Relaxed structures: Im-3m Na(110) on Pbcn CaB2O4(001)

4 cells of Na(110) on 1 of CaB2O4(001), with [001] along [010]; the film is strained by +2.2% and −1.8% in the plane and −0.5% along its normal. The learned potential PET-MAD placed the film on the substrate, for up to three pairs of terminations. DFT then relaxed up to 6 Å on each side of the interface, with the rest of the substrate held and the rest of the film rigid, and the same atoms of each slab alone.

The interface (B24Ca12Na16O48), relaxed in r2SCAN+rVV10:
100
Lattice="4.2764 0 0 0 11.6217 0 0 0 40.96" pbc="T T F"
B 1.548 2.208 6.544
B 3.686 3.597 6.543
O 1.143 0.951 6.57
O 2.939 2.421 6.57
O 0.8 3.383 6.572
O 3.28 4.854 6.564
Ca 3.379 0.091 7.31
Ca 1.238 5.715 7.306
O 0.584 8.207 7.503
O 2.722 9.221 7.507
B 3.49 8.093 7.811
B 1.351 9.335 7.813
O 3.035 6.958 8.309
O 0.894 10.467 8.315
O 3.296 1.006 9.382
O 1.158 4.804 9.38
B 2.865 2.239 9.603
B 0.726 3.57 9.601
O 1.483 2.417 9.743
O 3.622 3.392 9.743
Ca 3.125 5.844 10.332
Ca 0.986 11.585 10.335
O 3.606 8.224 11.029
O 1.468 9.208 11.034
B 0.714 8.051 11.134
B 2.852 9.381 11.134
O 1.151 6.813 11.293
O 3.289 10.62 11.293
O 0.988 1.002 12.432
O 3.126 4.809 12.432
B 1.423 2.235 12.634
B 3.561 3.575 12.634
O 2.809 2.413 12.765
O 0.671 3.398 12.765
Ca 3.301 0 13.389
Ca 1.163 5.811 13.389
O 0.671 8.224 14.012
O 2.809 9.209 14.012
B 3.561 8.046 14.144
B 1.423 9.386 14.144
O 3.126 6.813 14.345
O 0.988 10.62 14.345
O 3.289 1.002 15.484
O 1.151 4.809 15.484
B 2.853 2.235 15.686
B 0.715 3.575 15.686
O 1.467 2.413 15.817
O 3.605 3.398 15.817
Ca 0.975 0 16.441
Ca 3.114 5.811 16.441
O 3.605 8.224 17.064
O 1.467 9.209 17.064
B 0.715 8.046 17.196
B 2.853 9.386 17.196
O 1.151 6.813 17.397
O 3.289 10.62 17.397
O 0.988 1.002 18.532
O 3.128 4.809 18.536
B 1.426 2.236 18.726
B 3.564 3.574 18.727
O 2.813 2.411 18.841
O 0.675 3.4 18.849
Ca 1.179 5.807 19.494
Ca 3.322 11.613 19.491
O 0.679 8.209 20.108
O 2.82 9.189 20.099
B 1.436 9.367 20.247
B 3.572 8.033 20.256
O 1.005 10.604 20.444
O 3.134 6.802 20.477
O 3.311 0.988 21.594
O 1.162 4.828 21.627
B 2.871 2.235 21.715
B 0.73 3.572 21.731
O 1.48 2.406 21.776
O 3.617 3.405 21.768
Ca 1.079 0 22.502
Ca 3.152 5.757 22.533
O 3.854 8.135 23.148
O 1.717 9.131 23.064
B 3.104 9.321 23.235
B 0.966 7.981 23.334
O 3.559 10.535 23.463
O 1.428 6.799 23.714
Na 0.843 4.871 25.528
Na 0.16 10.666 25.731
Na 2.836 2.111 25.752
Na 2.632 7.482 25.789
Na 2.837 4.717 28.643
Na 0.658 1.816 28.717
Na 0.586 7.64 28.72
Na 2.66 10.543 28.695
Na 2.769 1.803 31.665
Na 0.631 4.708 31.665
Na 2.769 7.614 31.665
Na 0.631 10.519 31.665
Na 0.631 1.807 34.605
Na 2.769 4.712 34.605
Na 0.631 7.618 34.605
Na 2.769 10.523 34.605

The strained slab of Im-3m Na(110) alone (Na16), relaxed in r2SCAN+rVV10:
16
Lattice="4.2764 0 0 0 11.6217 0 0 0 22.4" pbc="T T F"
Na 0.797 4.714 6.8
Na 0.786 10.522 6.841
Na 2.928 1.813 6.88
Na 2.909 7.608 6.89
Na 2.924 4.686 9.7
Na 2.921 10.499 9.727
Na 0.784 1.772 9.75
Na 0.78 7.605 9.759
Na 2.925 1.775 12.66
Na 0.786 4.681 12.66
Na 2.925 7.586 12.66
Na 0.786 10.491 12.66
Na 0.787 1.779 15.6
Na 2.925 4.685 15.6
Na 0.787 7.59 15.6
Na 2.925 10.495 15.6
